Relaxed structures from a DFT study of a vacancy of O in free-standing monolayer BiOCl

They can include metastable forms and reference structures, such as a clean host or a free molecule. Learned potentials proposed many of the starting structures, and made any amorphous part.

A slab (Bi50Cl50O49, charge -2), relaxed in HSE06:
149
Lattice="19.2772 0 0 0 19.2772 0 0 0 21" pbc="T T F"
Cl 15.181 19.156 7.438
Cl 3.794 0.212 7.549
Cl 11.516 11.54 7.545
Cl 0.078 15.349 7.491
Cl 15.31 15.308 7.513
Cl 11.487 15.384 7.532
Cl 7.691 0.035 7.577
Cl 3.832 3.819 7.604
Cl 7.728 3.848 7.572
Cl 11.577 3.851 7.582
Cl 15.349 3.925 7.602
Cl 0.066 7.726 7.614
Cl 3.883 7.719 7.609
Cl 7.716 7.7 7.561
Cl 11.564 7.711 7.569
Cl 15.422 7.729 7.617
Cl 0.023 11.546 7.592
Cl 15.432 11.519 7.568
Cl 3.87 11.579 7.57
Cl 7.691 11.575 7.551
Cl 3.868 15.463 7.58
Cl 7.665 15.466 7.558
Cl 19.248 19.237 7.563
Cl 11.505 19.271 7.566
Cl 0.042 3.883 7.691
Bi 13.468 17.298 8.939
Bi 17.279 17.277 8.935
Bi 9.714 1.929 8.995
Bi 13.603 1.924 8.996
Bi 2.183 1.998 8.986
Bi 5.895 1.963 9.035
Bi 5.833 5.847 9.034
Bi 9.697 5.79 9.006
Bi 13.577 5.761 9.02
Bi 9.652 9.641 8.988
Bi 13.517 9.606 9.009
Bi 17.363 9.584 9.041
Bi 1.93 9.651 9.037
Bi 5.786 9.665 9
Bi 1.903 13.532 9.002
Bi 5.755 13.515 8.995
Bi 9.619 13.479 8.981
Bi 13.47 13.451 8.979
Bi 17.339 13.45 9.003
Bi 5.78 17.345 9.022
Bi 9.636 17.347 8.991
Bi 1.797 17.399 9.024
Bi 17.5 1.797 9.126
Bi 17.453 5.659 9.143
Bi 1.908 5.816 9.14
O 16.959 19.082 10.028
O 19.205 17.223 10.102
O 1.961 0.122 10.24
O 9.654 7.718 10.248
O 11.552 9.638 10.245
O 5.798 11.588 10.245
O 9.611 11.561 10.234
O 15.397 13.434 10.215
O 7.694 13.514 10.25
O 11.509 13.453 10.233
O 19.273 13.511 10.244
O 13.411 15.322 10.226
O 1.945 15.448 10.247
O 9.61 15.419 10.232
O 5.778 15.458 10.239
O 15.29 17.178 10.23
O 11.543 17.324 10.242
O 7.698 17.369 10.249
O 13.497 19.231 10.211
O 5.782 0.027 10.284
O 7.758 1.93 10.274
O 11.598 1.913 10.25
O 15.431 1.924 10.313
O 3.921 1.997 10.293
O 5.87 3.887 10.274
O 9.677 3.856 10.25
O 13.52 3.853 10.266
O 3.927 5.826 10.32
O 7.755 5.803 10.265
O 11.582 5.788 10.269
O 15.433 5.789 10.318
O 0.051 5.887 10.325
O 5.839 7.734 10.255
O 13.496 7.726 10.274
O 17.355 7.723 10.34
O 1.982 7.752 10.33
O 0.018 9.635 10.295
O 15.428 9.647 10.263
O 3.886 9.681 10.262
O 7.721 9.65 10.255
O 13.468 11.544 10.264
O 1.931 11.585 10.271
O 17.364 11.562 10.266
O 3.861 13.509 10.252
O 17.285 15.37 10.251
O 3.854 17.41 10.283
O 9.65 19.274 10.251
O 17.387 3.839 10.37
O 1.989 3.882 10.428
Bi 0.013 0.718 11.413
Bi 7.743 0.005 11.527
Bi 11.645 3.841 11.512
Bi 15.529 3.805 11.543
Bi 7.801 3.88 11.525
Bi 7.754 7.742 11.512
Bi 11.599 7.7 11.513
Bi 11.555 11.549 11.503
Bi 15.413 11.543 11.513
Bi 0.002 11.605 11.519
Bi 3.853 11.601 11.515
Bi 7.705 11.575 11.506
Bi 7.701 15.415 11.497
Bi 11.551 15.39 11.485
Bi 15.377 15.364 11.511
Bi 3.792 15.454 11.526
Bi 19.205 15.541 11.483
Bi 3.879 19.243 11.517
Bi 15.385 19.155 11.459
Bi 11.585 19.263 11.491
Bi 4.014 3.94 11.601
Bi 0.001 7.705 11.581
Bi 15.452 7.678 11.571
Bi 3.882 7.76 11.567
Bi 0.358 3.642 11.949
Cl 9.659 1.904 12.937
Cl 13.418 1.904 12.948
Cl 9.625 9.653 12.947
Cl 13.418 13.437 12.946
Cl 1.969 13.516 12.929
Cl 5.799 13.525 12.937
Cl 9.593 13.501 12.936
Cl 17.332 13.451 12.931
Cl 17.207 17.185 12.902
Cl 1.994 17.313 12.89
Cl 13.414 17.261 12.936
Cl 5.764 17.41 12.946
Cl 9.611 17.361 12.932
Cl 17.235 1.894 13.036
Cl 5.867 1.964 12.955
Cl 5.876 5.812 12.984
Cl 9.658 5.789 12.951
Cl 13.442 5.817 12.962
Cl 17.25 5.939 13.037
Cl 1.998 9.714 12.965
Cl 5.836 9.687 12.959
Cl 13.458 9.664 12.954
Cl 17.331 9.692 12.967
Cl 2.152 6.031 13.052
Cl 2.251 2.557 13.562

A slab (Bi50Cl50O49, charge +2), relaxed in rev-vdW-DF2:
149
Lattice="19.3842 0 0 0 19.3842 0 0 0 21" pbc="T T F"
Cl 7.753 0.001 7.843
Cl 11.625 0 7.842
Cl 3.824 0.06 7.796
Cl 15.562 0.057 7.795
Cl 3.82 3.817 7.795
Cl 15.562 3.814 7.792
Cl 7.753 3.879 7.842
Cl 11.63 3.877 7.841
Cl 3.844 7.71 7.85
Cl 15.541 7.715 7.849
Cl 0.001 11.63 7.833
Cl 3.881 11.629 7.834
Cl 7.747 11.629 7.848
Cl 11.635 11.63 7.848
Cl 15.502 11.632 7.834
Cl -0.002 0.052 7.868
Cl 0.002 3.819 7.866
Cl -0.002 7.711 7.851
Cl 7.739 7.735 7.853
Cl 11.644 7.735 7.852
Cl 3.846 15.549 7.852
Cl 7.739 15.524 7.854
Cl 11.642 15.526 7.854
Cl 0.001 15.553 7.853
Cl 15.539 15.552 7.852
Bi 2.133 1.941 9.065
Bi 17.252 1.937 9.064
Bi 5.901 1.938 9.216
Bi 9.692 1.937 9.238
Bi 13.482 1.94 9.215
Bi 1.913 5.804 9.228
Bi 5.824 5.815 9.233
Bi 9.691 5.813 9.226
Bi 13.559 5.816 9.231
Bi 17.473 5.803 9.225
Bi 1.953 9.693 9.192
Bi 5.822 9.694 9.206
Bi 9.694 9.688 9.22
Bi 13.566 9.693 9.206
Bi 17.435 9.692 9.192
Bi 1.951 13.57 9.193
Bi 5.82 13.569 9.206
Bi 9.692 13.575 9.22
Bi 13.565 13.568 9.206
Bi 17.433 13.569 9.194
Bi 5.822 17.447 9.234
Bi 9.692 17.448 9.227
Bi 13.562 17.447 9.233
Bi 1.911 17.461 9.23
Bi 17.473 17.46 9.229
O 3.9 1.939 10.437
O 15.483 1.937 10.436
O 5.817 0.01 10.506
O 13.567 0.009 10.506
O 1.827 0.108 10.501
O 17.557 0.109 10.501
O 7.765 1.939 10.52
O 11.62 1.939 10.519
O 1.827 3.768 10.498
O 17.555 3.767 10.497
O 5.817 3.867 10.505
O 9.693 3.884 10.518
O 13.568 3.867 10.503
O 3.829 5.768 10.499
O 7.746 5.816 10.507
O 11.639 5.815 10.506
O 15.555 5.769 10.498
O 5.795 7.733 10.501
O 13.589 7.734 10.498
O 1.929 7.756 10.494
O 9.693 7.751 10.514
O 17.455 7.756 10.493
O 0 9.704 10.479
O 3.877 9.684 10.492
O 7.745 9.682 10.5
O 11.64 9.683 10.5
O 15.507 9.685 10.492
O 1.945 11.631 10.482
O 5.814 11.63 10.486
O 9.692 11.63 10.5
O 13.57 11.631 10.486
O 17.44 11.632 10.482
O 0 13.559 10.48
O 3.877 13.576 10.493
O 7.744 13.578 10.5
O 11.64 13.579 10.5
O 15.506 13.577 10.493
O 1.93 15.506 10.496
O 5.795 15.527 10.5
O 9.691 15.509 10.514
O 13.588 15.528 10.5
O 17.455 15.505 10.497
O 7.746 17.446 10.509
O 11.637 17.446 10.508
O 3.831 17.494 10.502
O 15.554 17.493 10.501
O 9.692 19.379 10.518
O -0.002 5.841 10.561
O 0 17.42 10.565
Bi 3.864 0.027 11.773
Bi 15.524 0.029 11.772
Bi 3.864 3.851 11.772
Bi 7.754 3.888 11.807
Bi 11.631 3.89 11.806
Bi 15.523 3.851 11.769
Bi 0.001 7.84 11.783
Bi 3.879 7.763 11.767
Bi 7.757 7.758 11.794
Bi 11.631 7.758 11.793
Bi 15.509 7.761 11.766
Bi 0.001 11.629 11.762
Bi 3.876 11.63 11.774
Bi 7.75 11.631 11.78
Bi 11.636 11.631 11.78
Bi 15.509 11.631 11.774
Bi -0.002 15.419 11.786
Bi 3.875 15.498 11.768
Bi 7.753 15.504 11.794
Bi 11.629 15.503 11.794
Bi 15.506 15.5 11.768
Bi 7.755 19.372 11.808
Bi 11.633 19.371 11.807
Bi -0.001 4.073 11.932
Bi 0.003 19.187 11.937
Cl 1.882 1.942 13.131
Cl 5.77 1.941 13.148
Cl 13.614 1.939 13.146
Cl 17.497 1.939 13.131
Cl 5.771 5.782 13.149
Cl 13.613 5.784 13.147
Cl 5.796 9.676 13.147
Cl 13.588 9.678 13.146
Cl 5.798 13.581 13.147
Cl 13.585 13.581 13.147
Cl 5.773 17.479 13.15
Cl 13.608 17.479 13.149
Cl 9.692 1.942 13.167
Cl 1.877 5.759 13.204
Cl 9.694 5.82 13.166
Cl 17.507 5.763 13.204
Cl 1.938 9.694 13.157
Cl 9.693 9.685 13.152
Cl 17.446 9.692 13.156
Cl 1.941 13.566 13.158
Cl 9.692 13.574 13.152
Cl 17.446 13.568 13.158
Cl 9.69 17.442 13.166
Cl 1.881 17.498 13.208
Cl 17.506 17.499 13.208

A slab (Bi50Cl50O49, charge +1, net moment 1 μB), relaxed in rev-vdW-DF2:
149
Lattice="19.3842 0 0 0 19.3842 0 0 0 21" pbc="T T F"
Cl -0.001 0.008 7.834
Cl 7.749 0.001 7.827
Cl 11.631 0.001 7.827
Cl 15.565 0.047 7.821
Cl 3.818 0.051 7.819
Cl 3.816 3.828 7.82
Cl 15.563 3.828 7.82
Cl 7.749 3.878 7.827
Cl 11.632 3.876 7.827
Cl 19.382 3.869 7.834
Cl 3.858 7.735 7.84
Cl 7.743 7.747 7.837
Cl 11.638 7.747 7.838
Cl 15.522 7.741 7.84
Cl 19.382 7.739 7.847
Cl 0.001 11.631 7.838
Cl 3.875 11.63 7.836
Cl 7.748 11.63 7.837
Cl 11.634 11.63 7.838
Cl 15.507 11.631 7.838
Cl -0.001 15.522 7.847
Cl 3.86 15.523 7.839
Cl 7.744 15.513 7.837
Cl 11.638 15.514 7.838
Cl 15.522 15.522 7.839
Bi 2.028 1.939 9.151
Bi 5.857 1.939 9.21
Bi 9.695 1.939 9.217
Bi 13.532 1.939 9.21
Bi 17.363 1.939 9.154
Bi 1.928 5.813 9.227
Bi 5.82 5.818 9.224
Bi 9.695 5.816 9.217
Bi 13.569 5.819 9.226
Bi 17.462 5.812 9.225
Bi 1.942 9.694 9.215
Bi 5.817 9.694 9.214
Bi 9.693 9.69 9.22
Bi 13.569 9.694 9.216
Bi 17.442 9.692 9.216
Bi 1.943 13.569 9.215
Bi 5.817 13.568 9.214
Bi 9.693 13.57 9.22
Bi 13.57 13.567 9.215
Bi 17.443 13.569 9.216
Bi 1.926 17.449 9.226
Bi 5.819 17.444 9.224
Bi 9.694 17.446 9.216
Bi 13.568 17.443 9.225
Bi 17.46 17.45 9.225
O 1.9 0.04 10.499
O 5.815 0.008 10.495
O 13.568 0.006 10.494
O 17.484 0.039 10.5
O 3.881 1.939 10.461
O 7.759 1.939 10.5
O 11.626 1.939 10.499
O 15.504 1.938 10.463
O 1.896 3.835 10.501
O 17.484 3.839 10.5
O 5.815 3.87 10.496
O 9.693 3.88 10.5
O 13.569 3.871 10.494
O -0.001 5.819 10.539
O 3.858 5.797 10.5
O 7.749 5.816 10.496
O 11.637 5.817 10.497
O 15.523 5.8 10.501
O 5.805 7.744 10.5
O 13.578 7.746 10.501
O 1.931 7.753 10.506
O 9.692 7.752 10.504
O 17.453 7.755 10.506
O 0 9.698 10.501
O 3.877 9.687 10.504
O 7.749 9.688 10.5
O 11.634 9.689 10.501
O 15.507 9.687 10.505
O 1.942 11.631 10.5
O 5.812 11.63 10.496
O 9.691 11.63 10.5
O 13.571 11.631 10.498
O 17.443 11.631 10.502
O 0.001 13.564 10.501
O 3.877 13.575 10.503
O 7.749 13.572 10.5
O 11.634 13.572 10.501
O 15.507 13.574 10.504
O 1.932 15.508 10.505
O 5.806 15.517 10.499
O 9.692 15.509 10.503
O 13.577 15.516 10.501
O 17.453 15.507 10.506
O 0 17.443 10.538
O 7.748 17.446 10.496
O 11.636 17.445 10.497
O 3.86 17.464 10.5
O 15.523 17.461 10.5
O 9.692 19.381 10.499
Bi 3.875 0.013 11.774
Bi 15.512 0.014 11.775
Bi 3.877 3.863 11.775
Bi 7.758 3.881 11.786
Bi 11.633 3.882 11.785
Bi 15.515 3.866 11.775
Bi 0.003 3.964 11.849
Bi 0.002 7.794 11.791
Bi 3.882 7.758 11.775
Bi 7.757 7.754 11.785
Bi 11.631 7.755 11.786
Bi 15.507 7.756 11.777
Bi 0 11.631 11.783
Bi 3.878 11.631 11.784
Bi 7.753 11.63 11.781
Bi 11.633 11.631 11.781
Bi 15.508 11.631 11.785
Bi 0.001 15.47 11.79
Bi 3.881 15.505 11.776
Bi 7.756 15.507 11.785
Bi 11.63 15.506 11.786
Bi 15.506 15.505 11.776
Bi 0.002 19.3 11.847
Bi 7.756 19.381 11.785
Bi 11.632 19.38 11.785
Cl 1.928 1.939 13.168
Cl 5.801 1.94 13.154
Cl 9.69 1.939 13.162
Cl 13.583 1.937 13.152
Cl 17.451 1.936 13.164
Cl 1.885 5.755 13.181
Cl 5.797 5.798 13.16
Cl 9.69 5.815 13.164
Cl 13.583 5.8 13.162
Cl 17.491 5.759 13.181
Cl 1.938 9.69 13.173
Cl 5.806 9.682 13.163
Cl 9.689 9.687 13.163
Cl 13.574 9.684 13.163
Cl 17.446 9.69 13.174
Cl 1.938 13.573 13.173
Cl 5.806 13.579 13.162
Cl 9.69 13.573 13.163
Cl 13.574 13.577 13.163
Cl 17.446 13.572 13.174
Cl 9.689 17.446 13.164
Cl 1.888 17.506 13.181
Cl 5.798 17.462 13.16
Cl 13.583 17.462 13.161
Cl 17.496 17.505 13.179

A slab (Bi50Cl50O49), relaxed in rev-vdW-DF2:
149
Lattice="19.3842 0 0 0 19.3842 0 0 0 21" pbc="T T F"
Cl 7.751 0.005 7.82
Cl 11.627 0.007 7.81
Cl 15.533 0.05 7.806
Cl 15.555 3.844 7.821
Cl 0.011 3.88 7.819
Cl 7.742 3.885 7.825
Cl 11.632 3.884 7.815
Cl 11.64 7.748 7.825
Cl 15.521 7.744 7.828
Cl 3.867 7.752 7.834
Cl 7.748 7.754 7.828
Cl 19.381 7.752 7.838
Cl 0 11.628 7.831
Cl 3.87 11.623 7.833
Cl 7.756 11.621 7.826
Cl 11.636 11.621 7.823
Cl 15.51 11.624 7.827
Cl 3.887 15.496 7.821
Cl 7.76 15.498 7.818
Cl 11.632 15.506 7.815
Cl 15.504 15.508 7.816
Cl 19.381 15.501 7.819
Cl 0.013 19.38 7.796
Cl 3.89 19.376 7.835
Cl 3.863 3.894 7.853
Bi 5.764 1.936 9.215
Bi 9.669 1.941 9.207
Bi 13.547 1.937 9.204
Bi 17.409 1.94 9.197
Bi 1.945 5.823 9.232
Bi 5.803 5.811 9.222
Bi 9.683 5.816 9.216
Bi 13.566 5.819 9.221
Bi 17.455 5.824 9.229
Bi 1.936 9.699 9.233
Bi 5.814 9.694 9.228
Bi 9.691 9.69 9.22
Bi 13.571 9.695 9.219
Bi 17.448 9.699 9.228
Bi 1.934 13.572 9.231
Bi 5.814 13.569 9.224
Bi 9.692 13.565 9.215
Bi 13.573 13.571 9.215
Bi 17.452 13.576 9.225
Bi 1.948 17.439 9.214
Bi 5.81 17.444 9.209
Bi 9.685 17.445 9.207
Bi 13.564 17.44 9.209
Bi 17.46 17.447 9.211
Bi 1.813 1.932 9.292
O 5.808 0.002 10.494
O 9.688 0.003 10.487
O 13.566 0.006 10.482
O 17.419 0.01 10.473
O 3.847 1.942 10.513
O 7.743 1.94 10.49
O 11.622 1.941 10.486
O 15.508 1.946 10.471
O 1.926 3.901 10.527
O 5.803 3.875 10.505
O 9.687 3.878 10.493
O 13.567 3.874 10.492
O 17.466 3.859 10.501
O 3.874 5.821 10.514
O 7.748 5.815 10.5
O 11.632 5.816 10.492
O 15.516 5.807 10.5
O 19.377 5.816 10.53
O 13.576 7.747 10.5
O 1.933 7.757 10.517
O 5.81 7.758 10.51
O 9.692 7.751 10.502
O 17.449 7.756 10.508
O 3.874 9.693 10.513
O 7.755 9.69 10.503
O 11.636 9.687 10.5
O 15.507 9.691 10.507
O 19.382 9.701 10.513
O 1.935 11.636 10.512
O 5.815 11.63 10.509
O 9.697 11.625 10.499
O 13.572 11.631 10.498
O 17.445 11.636 10.506
O -0.002 13.581 10.509
O 3.875 13.569 10.504
O 7.761 13.562 10.499
O 11.632 13.567 10.496
O 15.508 13.574 10.499
O 1.937 15.516 10.504
O 5.826 15.498 10.499
O 9.693 15.508 10.489
O 13.564 15.512 10.488
O 17.448 15.52 10.494
O 3.897 17.426 10.499
O 7.754 17.448 10.493
O 11.63 17.449 10.485
O 15.501 17.447 10.485
O 19.381 17.477 10.484
O 1.986 19.339 10.499
Bi 0.007 0.137 11.704
Bi 7.751 0.004 11.768
Bi 11.624 0.002 11.765
Bi -0.002 3.918 11.806
Bi 3.876 3.863 11.788
Bi 7.747 3.87 11.774
Bi 11.624 3.874 11.772
Bi 15.499 3.868 11.771
Bi 7.752 7.75 11.784
Bi 0.001 7.778 11.797
Bi 3.882 7.759 11.79
Bi 11.627 7.752 11.781
Bi 15.504 7.758 11.779
Bi 3.877 11.639 11.791
Bi 7.757 11.631 11.783
Bi 11.632 11.632 11.779
Bi 15.507 11.64 11.783
Bi 19.382 11.655 11.792
Bi 3.878 15.514 11.79
Bi 7.754 15.508 11.774
Bi 11.629 15.509 11.771
Bi 15.512 15.52 11.778
Bi 0.002 15.563 11.783
Bi 3.884 19.373 11.785
Bi 15.5 19.376 11.768
Cl 17.425 17.456 13.146
Cl 1.943 1.925 13.204
Cl 5.822 1.943 13.18
Cl 9.694 1.938 13.167
Cl 13.57 1.942 13.161
Cl 17.443 1.927 13.181
Cl 1.888 5.789 13.194
Cl 5.815 5.817 13.183
Cl 9.698 5.813 13.173
Cl 13.578 5.803 13.172
Cl 17.48 5.769 13.181
Cl 1.932 9.696 13.189
Cl 5.816 9.69 13.183
Cl 9.7 9.686 13.176
Cl 13.574 9.683 13.175
Cl 17.439 9.691 13.185
Cl 1.934 13.573 13.178
Cl 5.825 13.563 13.18
Cl 9.701 13.567 13.172
Cl 13.567 13.574 13.171
Cl 17.438 13.581 13.174
Cl 1.951 17.432 13.162
Cl 5.827 17.437 13.177
Cl 9.699 17.453 13.165
Cl 13.569 17.455 13.164

A slab (Bi50Cl50O49, charge -1, net moment 1 μB), relaxed in rev-vdW-DF2:
149
Lattice="19.3842 0 0 0 19.3842 0 0 0 21" pbc="T T F"
Cl 3.851 0.023 7.82
Cl 7.752 -0.001 7.81
Cl 3.845 3.859 7.824
Cl 7.749 3.886 7.811
Cl 11.641 3.888 7.817
Cl 15.508 3.904 7.837
Cl 19.378 3.897 7.788
Cl 3.867 7.748 7.824
Cl 0.006 7.755 7.829
Cl 7.747 7.755 7.822
Cl 11.636 7.762 7.824
Cl 15.52 7.757 7.827
Cl 0.005 11.631 7.83
Cl 3.877 11.63 7.827
Cl 7.75 11.629 7.824
Cl 11.634 11.629 7.826
Cl 15.516 11.629 7.831
Cl 0.005 15.504 7.822
Cl 3.873 15.511 7.82
Cl 7.751 15.507 7.819
Cl 11.632 15.499 7.821
Cl 15.513 15.501 7.822
Cl 11.638 19.38 7.815
Cl 15.501 19.361 7.832
Cl 19.377 19.364 7.781
Bi 1.895 1.941 9.243
Bi 5.808 1.94 9.213
Bi 9.712 1.94 9.216
Bi 13.635 1.94 9.218
Bi 1.938 5.827 9.234
Bi 5.817 5.814 9.227
Bi 9.701 5.815 9.223
Bi 13.584 5.81 9.226
Bi 17.445 5.826 9.234
Bi 1.94 9.699 9.24
Bi 5.819 9.694 9.234
Bi 9.696 9.692 9.234
Bi 13.571 9.694 9.239
Bi 17.449 9.699 9.244
Bi 1.939 13.57 9.239
Bi 5.818 13.572 9.233
Bi 9.696 13.572 9.232
Bi 13.572 13.571 9.238
Bi 17.45 13.57 9.243
Bi 1.938 17.441 9.227
Bi 5.818 17.45 9.223
Bi 9.701 17.45 9.22
Bi 17.444 17.438 9.228
Bi 13.583 17.453 9.222
Bi 17.625 1.939 9.299
O 1.938 0.004 10.501
O 5.814 0.008 10.497
O 9.699 0.004 10.494
O 13.583 0.005 10.501
O 3.86 1.941 10.487
O 7.759 1.941 10.49
O 11.645 1.941 10.491
O 15.547 1.94 10.511
O 1.925 3.872 10.511
O 5.813 3.872 10.5
O 9.699 3.878 10.497
O 13.585 3.875 10.504
O 17.458 3.901 10.525
O 0.006 5.812 10.528
O 3.872 5.809 10.509
O 7.753 5.813 10.499
O 11.639 5.814 10.503
O 15.514 5.82 10.515
O 5.811 7.748 10.509
O 1.939 7.754 10.515
O 9.695 7.751 10.508
O 13.578 7.756 10.516
O 17.453 7.756 10.52
O 0.005 9.699 10.52
O 3.88 9.69 10.518
O 7.753 9.689 10.511
O 11.633 9.692 10.513
O 15.512 9.692 10.521
O 1.945 11.634 10.519
O 5.816 11.632 10.51
O 9.692 11.631 10.511
O 13.573 11.632 10.517
O 17.449 11.634 10.522
O 0.005 13.572 10.519
O 3.88 13.576 10.516
O 7.754 13.574 10.51
O 11.632 13.571 10.511
O 15.511 13.573 10.518
O 1.939 15.515 10.51
O 5.814 15.516 10.506
O 9.695 15.513 10.505
O 13.574 15.507 10.512
O 17.452 15.512 10.515
O 11.637 17.45 10.501
O 15.508 17.441 10.51
O 0.005 17.461 10.514
O 3.876 17.453 10.503
O 7.754 17.452 10.496
O 17.442 19.356 10.516
Bi 0.001 0.031 11.767
Bi 3.884 0.008 11.778
Bi 7.761 0.009 11.769
Bi 11.641 0.011 11.769
Bi 15.513 0.012 11.784
Bi 0.003 3.894 11.798
Bi 3.883 3.869 11.78
Bi 7.761 3.871 11.771
Bi 11.641 3.868 11.771
Bi 15.515 3.863 11.785
Bi 7.76 7.748 11.785
Bi 11.635 7.746 11.787
Bi 0.002 7.763 11.798
Bi 3.885 7.755 11.786
Bi 15.504 7.755 11.792
Bi 0.004 11.639 11.8
Bi 3.883 11.635 11.794
Bi 7.757 11.633 11.788
Bi 11.631 11.633 11.791
Bi 15.508 11.635 11.799
Bi 0.002 15.522 11.794
Bi 3.883 15.514 11.784
Bi 7.76 15.517 11.782
Bi 11.635 15.518 11.784
Bi 15.506 15.514 11.791
Cl 1.947 1.935 13.206
Cl 5.813 1.94 13.188
Cl 9.693 1.94 13.185
Cl 13.569 1.94 13.199
Cl 17.437 1.935 13.219
Cl 1.902 5.768 13.199
Cl 5.808 5.804 13.192
Cl 9.691 5.814 13.189
Cl 13.574 5.816 13.197
Cl 17.496 5.783 13.207
Cl 1.945 9.689 13.206
Cl 5.814 9.687 13.197
Cl 9.689 9.689 13.195
Cl 13.573 9.693 13.202
Cl 17.454 9.693 13.209
Cl 1.945 13.58 13.203
Cl 5.816 13.577 13.196
Cl 9.689 13.573 13.194
Cl 13.57 13.57 13.201
Cl 17.454 13.574 13.205
Cl 13.57 17.446 13.196
Cl 1.915 17.485 13.187
Cl 5.81 17.46 13.189
Cl 9.69 17.451 13.186
Cl 17.48 17.469 13.196

A slab (Bi50Cl50O49, charge -2), relaxed in r2SCAN+rVV10:
149
Lattice="19.2536 0 0 0 19.2536 0 0 0 21" pbc="T T F"
Cl 15.174 19.145 7.535
Cl 0.059 15.314 7.604
Cl 15.296 15.283 7.622
Cl 11.481 15.358 7.647
Cl 19.227 19.219 7.643
Cl 7.687 0.027 7.691
Cl 3.813 0.168 7.685
Cl 3.831 3.82 7.713
Cl 7.724 3.849 7.678
Cl 11.574 3.854 7.688
Cl 15.367 3.923 7.723
Cl 0.036 7.709 7.725
Cl 3.868 7.721 7.707
Cl 7.713 7.703 7.676
Cl 11.563 7.698 7.682
Cl 15.431 7.698 7.733
Cl 0.017 11.528 7.706
Cl 11.516 11.518 7.662
Cl 15.416 11.497 7.684
Cl 3.859 11.564 7.689
Cl 7.684 11.558 7.67
Cl 3.857 15.44 7.699
Cl 7.663 15.435 7.679
Cl 11.503 19.25 7.676
Cl 0.062 3.871 7.766
Bi 17.266 17.238 9.022
Bi 13.452 17.276 9.037
Bi 9.688 1.926 9.09
Bi 13.58 1.92 9.086
Bi 2.114 2.02 9.106
Bi 5.859 1.958 9.137
Bi 5.814 5.816 9.136
Bi 9.675 5.78 9.1
Bi 13.553 5.751 9.114
Bi 1.933 9.645 9.139
Bi 5.782 9.649 9.102
Bi 9.637 9.625 9.089
Bi 13.5 9.594 9.111
Bi 17.349 9.58 9.138
Bi 13.454 13.433 9.079
Bi 17.327 13.438 9.102
Bi 1.906 13.519 9.107
Bi 5.749 13.505 9.101
Bi 9.605 13.466 9.084
Bi 9.617 17.329 9.088
Bi 1.817 17.388 9.131
Bi 5.751 17.351 9.129
Bi 17.468 1.763 9.17
Bi 17.429 5.678 9.226
Bi 1.933 5.818 9.204
O 16.932 19.056 10.103
O 19.18 17.224 10.21
O 11.584 1.913 10.348
O 9.604 11.543 10.346
O 11.5 13.435 10.344
O 15.378 13.421 10.326
O 13.398 15.308 10.331
O 9.602 15.4 10.34
O 15.276 17.158 10.331
O 11.534 17.306 10.346
O 13.486 19.216 10.308
O 5.773 0.033 10.396
O 1.95 0.114 10.352
O 7.748 1.927 10.375
O 15.431 1.939 10.395
O 3.9 1.995 10.404
O 13.503 3.848 10.371
O 5.857 3.879 10.374
O 9.662 3.852 10.351
O 0.067 5.834 10.438
O 3.909 5.832 10.403
O 7.741 5.798 10.369
O 11.568 5.779 10.368
O 15.434 5.763 10.41
O 1.966 7.741 10.43
O 5.825 7.724 10.367
O 9.644 7.707 10.356
O 13.491 7.703 10.38
O 17.353 7.695 10.432
O 0.017 9.623 10.407
O 7.71 9.638 10.362
O 11.546 9.619 10.352
O 15.417 9.624 10.374
O 3.878 9.66 10.373
O 13.458 11.524 10.371
O 17.342 11.548 10.376
O 1.931 11.569 10.382
O 5.786 11.572 10.358
O 3.855 13.495 10.369
O 7.685 13.495 10.36
O 19.252 13.496 10.355
O 1.94 15.431 10.357
O 5.764 15.44 10.355
O 17.267 15.353 10.355
O 7.689 17.348 10.357
O 3.838 17.39 10.393
O 9.64 19.251 10.353
O 17.452 3.836 10.518
O 1.98 3.897 10.483
Bi 0.005 0.746 11.493
Bi 7.722 0.01 11.639
Bi 11.614 3.835 11.618
Bi 7.766 3.87 11.633
Bi 7.74 7.724 11.63
Bi 11.58 7.688 11.625
Bi 11.539 11.534 11.619
Bi 15.398 11.531 11.627
Bi 0.005 11.597 11.641
Bi 3.852 11.587 11.634
Bi 7.697 11.562 11.623
Bi 15.357 15.345 11.622
Bi 3.798 15.447 11.642
Bi 7.687 15.409 11.614
Bi 11.535 15.374 11.6
Bi 19.192 15.537 11.597
Bi 15.376 19.136 11.562
Bi 11.57 19.241 11.597
Bi 3.836 0.009 11.658
Bi 15.488 3.798 11.656
Bi 3.942 3.904 11.731
Bi 0.018 7.706 11.691
Bi 3.888 7.738 11.671
Bi 15.432 7.668 11.675
Bi 0.181 3.752 11.897
Cl 9.659 1.904 13.033
Cl 13.433 1.915 13.032
Cl 5.881 1.963 13.043
Cl 9.654 5.788 13.049
Cl 9.624 9.637 13.049
Cl 13.41 13.419 13.048
Cl 17.311 13.44 13.034
Cl 1.952 13.497 13.033
Cl 5.791 13.503 13.042
Cl 9.593 13.477 13.038
Cl 17.201 17.201 12.985
Cl 1.962 17.32 12.979
Cl 9.614 17.334 13.03
Cl 13.411 17.252 13.032
Cl 5.77 17.373 13.047
Cl 17.203 1.915 13.138
Cl 5.869 5.816 13.08
Cl 13.453 5.793 13.052
Cl 2.137 5.939 13.136
Cl 17.239 5.907 13.143
Cl 13.459 9.635 13.053
Cl 1.972 9.683 13.07
Cl 5.824 9.669 13.062
Cl 17.32 9.66 13.062
Cl 2.37 2.296 13.465
